Relaxed crystal structures

BaSrGe (Pnma), relaxed in LAK:
{"group": "Pnma", "cell": {"a": 8.744, "b": 5.326, "c": 9.72}, "sites": [["Ba", "4c", 0.5262, 0.25, 0.6759], ["Sr", "4c", 0.6446, 0.25, 0.0783], ["Ge", "4c", 0.2677, 0.25, 0.1035]]}

CsGeSb (Pnma), relaxed in r2SCAN:
{"group": "Pnma", "cell": {"a": 10.097, "b": 7.82, "c": 13.045}, "sites": [["Cs", "4c", 0.0271, 0.25, 0.694], ["Cs", "4c", 0.8229, 0.25, 0.0828], ["Sb", "4c", 0.4117, 0.25, 0.1088], ["Sb", "4c", 0.1927, 0.25, 0.9729], ["Ge", "8d", 0.1818, 0.0867, 0.1556]]}

CsGeBi (Pnma), relaxed in r2SCAN:
{"group": "Pnma", "cell": {"a": 10.179, "b": 7.957, "c": 13.03}, "sites": [["Cs", "4c", 0.0304, 0.25, 0.6951], ["Cs", "4c", 0.8256, 0.25, 0.0716], ["Bi", "4c", 0.4222, 0.25, 0.1255], ["Bi", "4c", 0.1978, 0.25, 0.9748], ["Ge", "8d", 0.181, 0.0898, 0.165]]}

BaSnGe (P212121), relaxed in r2SCAN:
{"group": "P2_12_12_1", "cell": {"a": 9.449, "b": 7.137, "c": 12.088}, "sites": [["Ba", "4a", 0.0137, 0.2602, 0.9521], ["Ba", "4a", 0.8483, 0.2466, 0.3389], ["Sn", "4a", 0.4415, 0.2261, 0.3381], ["Sn", "4a", 0.19, 0.4303, 0.402], ["Ge", "4a", 0.1978, 0.2342, 0.2071], ["Ge", "4a", 0.1934, 0.0479, 0.3899]]}

BaSnGe (Pnma), no spin, relaxed in r2SCAN:
{"group": "Pnma", "cell": {"a": 9.697, "b": 7.123, "c": 12.052}, "sites": [["Ba", "4c", 0.0126, 0.25, 0.6837], ["Ba", "4c", 0.849, 0.25, 0.1013], ["Ge", "4c", 0.4166, 0.25, 0.0853], ["Ge", "4c", 0.2006, 0.25, 0.9525], ["Sn", "8d", 0.1888, 0.0466, 0.1451]]}

BaSnGe (P21/c), relaxed in r2SCAN:
{"group": "P2_1/c", "cell": {"a": 7.143, "b": 12.037, "c": 9.451, "beta": 91.27}, "sites": [["Ba", "4e", 0.2287, 0.7023, 0.0139], ["Ba", "4e", 0.2405, 0.0898, 0.8493], ["Sn", "4e", 0.2528, 0.0882, 0.4428], ["Sn", "4e", 0.4453, 0.1522, 0.1905], ["Ge", "4e", 0.2452, 0.9577, 0.1987], ["Ge", "4e", 0.0633, 0.1429, 0.1959]]}

CsGeBi (P21/c), no spin, relaxed in r2SCAN:
{"group": "P2_1/c", "cell": {"a": 7.747, "b": 13.466, "c": 10.348, "beta": 88.96}, "sites": [["Cs", "4e", 0.2372, 0.7128, 0.0134], ["Cs", "4e", 0.2403, 0.1011, 0.8385], ["Bi", "4e", 0.2288, 0.0788, 0.43], ["Bi", "4e", 0.4343, 0.1388, 0.1973], ["Ge", "4e", 0.2377, 0.9656, 0.2025], ["Ge", "4e", 0.0734, 0.1294, 0.1972]]}

BaPbGe (Pnma), relaxed in r2SCAN:
{"group": "Pnma", "cell": {"a": 9.512, "b": 7.128, "c": 12.226}, "sites": [["Ba", "4c", 0.02, 0.25, 0.6993], ["Ba", "4c", 0.8545, 0.25, 0.0878], ["Pb", "4c", 0.4533, 0.25, 0.1063], ["Pb", "4c", 0.1951, 0.25, 0.9544], ["Ge", "8d", 0.1953, 0.0693, 0.1603]]}

RaPbGe (Pnma), relaxed in r2SCAN:
{"group": "Pnma", "cell": {"a": 9.764, "b": 7.285, "c": 12.519}, "sites": [["Ra", "4c", 0.0188, 0.25, 0.6985], ["Ra", "4c", 0.8514, 0.25, 0.0886], ["Pb", "4c", 0.4463, 0.25, 0.1051], ["Pb", "4c", 0.1951, 0.25, 0.9575], ["Ge", "8d", 0.1953, 0.0735, 0.1586]]}

RaSrGe (Pnma), relaxed in r2SCAN:
{"group": "Pnma", "cell": {"a": 8.9, "b": 5.342, "c": 9.665}, "sites": [["Ra", "4c", 0.5298, 0.25, 0.6743], ["Sr", "4c", 0.6426, 0.25, 0.0779], ["Ge", "4c", 0.2763, 0.25, 0.1055]]}
